Relaxed structures: I41/a CaMoO4(001) on C2/c BiVO4(010)

1 cell of CaMoO4(001) on 1 of BiVO4(010), with [010] along [001]; the film is strained by −1.8% and −1.9% in the plane and +1.4% along its normal. The learned potential PET-MAD placed the film on the substrate, for up to three pairs of terminations. DFT then relaxed up to 6 Å on each side of the interface, with the rest of the substrate held and the rest of the film rigid, and the same atoms of each slab alone.

The interface (8 Bi, 7 Ca, 7 Mo, 60 O and 8 V atoms), relaxed in r2SCAN+rVV10:
90
Lattice="5.1104 0 0 0.0016 5.1177 0 0 0 56" pbc="T T F"
O 2.017 1.145 6.919
O 0.517 3.979 6.923
V 1.276 0.001 7.861
Bi 3.841 2.563 7.894
O 2.606 4.291 8.747
O 5.075 0.831 8.767
O 2.585 1.801 9.706
O 5.09 3.321 9.699
V 1.279 2.558 10.602
Bi 3.837 5.117 10.604
O 0.594 1.327 11.547
O 1.96 3.794 11.542
O 3.12 1.288 12.649
O 4.547 3.829 12.649
Bi 1.278 0 13.566
V 3.834 2.559 13.571
O 0 1.835 14.487
O 2.557 3.282 14.487
O 2.556 0.724 15.526
O 0.001 4.394 15.526
V 3.833 0 16.442
Bi 1.278 2.559 16.447
O 4.546 1.271 17.364
O 3.121 3.847 17.364
O 1.991 1.271 18.432
O 0.566 3.847 18.432
Bi 3.834 2.559 19.349
V 1.278 0 19.354
O 0.001 0.724 20.27
O 2.556 4.394 20.27
O 2.555 1.835 21.308
O 0.001 3.282 21.308
Bi 3.833 0 22.229
V 1.278 2.559 22.224
O 0.565 1.288 23.146
O 1.992 3.83 23.146
O 3.124 1.294 24.211
O 4.544 3.823 24.212
V 3.834 2.558 25.13
Bi 1.28 5.116 25.142
O 0.004 1.832 26.039
O 2.553 3.281 26.039
O 2.568 0.738 27.085
O 5.101 4.375 27.085
Bi 1.279 2.557 27.966
V 3.835 5.115 28.016
O 4.58 1.225 28.945
O 3.088 3.887 28.944
O 2.036 1.287 29.962
O 0.522 3.824 29.961
Ca 3.834 2.555 30.869
Mo 1.28 5.114 30.917
O 0.006 0.771 31.871
O 2.552 4.337 31.871
O 2.523 1.767 32.797
O 0.036 3.34 32.797
Mo 1.279 2.553 33.784
Ca 3.835 5.112 33.77
O 0.477 1.288 34.739
O 2.083 3.814 34.742
O 4.652 3.785 35.646
O 3.018 1.317 35.651
Mo 3.835 2.554 36.629
Ca 1.279 5.111 36.628
O 5.073 1.739 37.604
O 2.604 3.375 37.61
O 2.604 0.816 38.511
O 5.072 4.298 38.514
Ca 1.28 2.554 39.492
Mo 3.835 5.112 39.492
O 4.652 1.226 40.474
O 3.019 3.875 40.471
O 2.096 1.226 41.375
O 0.464 3.876 41.379
Ca 3.834 2.553 42.356
Mo 1.28 5.112 42.358
O 0.048 0.817 43.338
O 2.518 4.298 43.333
O 2.528 1.749 44.264
O 0.035 3.364 44.263
Mo 1.279 2.553 45.229
Ca 3.835 5.113 45.247
O 0.446 1.313 46.191
O 2.109 3.795 46.19
O 2.966 1.279 47.157
O 4.701 3.83 47.161
Ca 1.277 5.115 48.029
Mo 3.83 2.555 48.08
O 4.995 1.687 49.057
O 2.66 3.42 49.055

The strained slab of I41/a CaMoO4(001) alone (7 Ca, 7 Mo and 28 O atoms), relaxed in r2SCAN+rVV10:
42
Lattice="5.1104 0 0 0.0016 5.1177 0 0 0 33.6" pbc="T T F"
O 2.136 1.151 7.258
O 0.421 3.949 7.258
Mo 1.28 5.108 8.248
Ca 3.835 2.548 8.272
O 0.002 0.864 9.165
O 2.56 4.234 9.162
O 2.519 1.713 10.105
O 0.043 3.385 10.105
Mo 1.28 2.548 11.068
Ca 3.836 5.107 11.057
O 0.474 1.301 12.036
O 2.089 3.791 12.039
O 3.021 1.312 12.959
O 4.655 3.78 12.954
Mo 3.837 2.548 13.937
Ca 1.282 5.106 13.936
O 5.075 1.734 14.913
O 2.607 3.37 14.918
O 2.607 0.811 15.819
O 5.074 4.293 15.822
Ca 1.282 2.549 16.801
Mo 3.838 5.106 16.801
O 4.655 1.221 17.783
O 3.021 3.87 17.779
O 2.099 1.221 18.683
O 0.466 3.871 18.688
Ca 3.836 2.547 19.665
Mo 1.283 5.107 19.666
O 0.051 0.811 20.647
O 2.521 4.293 20.641
O 2.531 1.743 21.573
O 0.037 3.359 21.572
Mo 1.281 2.547 22.537
Ca 3.837 5.108 22.556
O 0.449 1.307 23.5
O 2.111 3.789 23.498
O 2.968 1.273 24.466
O 4.703 3.825 24.469
Ca 1.28 5.109 25.338
Mo 3.833 2.55 25.388
O 4.997 1.682 26.366
O 2.663 3.415 26.363

The interface (8 Bi, 7 Ca, 7 Mo, 60 O and 8 V atoms), relaxed in r2SCAN+rVV10:
90
Lattice="5.1104 0 0 0.0016 5.1177 0 0 0 56" pbc="T T F"
O 2.406 1.825 6.922
O 0.123 3.327 6.951
V 1.275 2.559 7.878
Bi 3.843 5.098 7.909
O 0.452 1.229 8.764
O 2.111 3.873 8.775
O 3.075 1.259 9.72
O 4.592 3.86 9.721
Bi 1.28 0.001 10.624
V 3.83 2.558 10.62
O 5.068 1.871 11.56
O 2.597 3.245 11.565
O 2.556 0.724 12.652
O 0.001 4.394 12.652
V 3.833 0 13.568
Bi 1.278 2.559 13.573
O 4.546 1.271 14.49
O 3.121 3.847 14.49
O 1.991 1.271 15.557
O 0.566 3.847 15.557
V 1.278 0 16.479
Bi 3.834 2.559 16.474
O 0.001 0.724 17.395
O 2.556 4.394 17.395
O 2.555 1.835 18.434
O 0.001 3.282 18.434
V 1.278 2.559 19.35
Bi 3.833 0 19.355
O 0.565 1.288 20.272
O 1.992 3.83 20.272
O 3.12 1.288 21.339
O 4.547 3.829 21.339
Bi 1.278 0 22.256
V 3.834 2.559 22.261
O 0 1.835 23.177
O 2.557 3.282 23.177
O 2.567 0.732 24.21
O 5.101 4.384 24.208
Bi 1.282 2.556 25.113
V 3.836 5.116 25.135
O 4.581 1.263 26.03
O 3.095 3.847 26.031
O 2.09 1.176 27.105
O 0.473 3.937 27.109
Bi 3.84 2.556 28.03
V 1.285 5.115 28.049
O 0.222 0.964 29.018
O 2.354 4.148 29.011
O 2.978 1.408 29.946
O 4.704 3.699 29.943
Mo 3.837 5.109 30.695
Ca 1.279 2.545 30.954
O 5.043 0.707 31.767
O 2.627 4.386 31.76
O 2.565 1.802 32.843
O 5.108 3.289 32.842
Ca 1.282 5.103 33.738
Mo 3.837 2.544 33.818
O 4.639 1.257 34.747
O 3.038 3.833 34.745
O 2.1 1.311 35.65
O 0.467 3.779 35.654
Mo 1.283 2.542 36.633
Ca 3.838 5.102 36.632
O 0.052 1.72 37.613
O 2.522 3.357 37.608
O 2.519 0.797 38.518
O 0.054 4.279 38.514
Ca 3.839 2.542 39.496
Mo 1.283 5.102 39.496
O 0.466 1.22 40.475
O 2.101 3.87 40.478
O 3.022 1.22 41.383
O 4.656 3.87 41.378
Ca 1.282 2.543 42.36
Mo 3.839 5.101 42.361
O 5.076 0.798 43.337
O 2.608 4.279 43.342
O 2.593 1.731 44.267
O 5.088 3.347 44.268
Mo 3.838 2.543 45.232
Ca 1.283 5.1 45.251
O 4.667 1.301 46.194
O 3.006 3.783 46.195
O 2.148 1.266 47.164
O 0.415 3.817 47.161
Ca 3.836 5.099 48.033
Mo 1.279 2.54 48.083
O 0.108 1.675 49.058
O 2.444 3.409 49.061
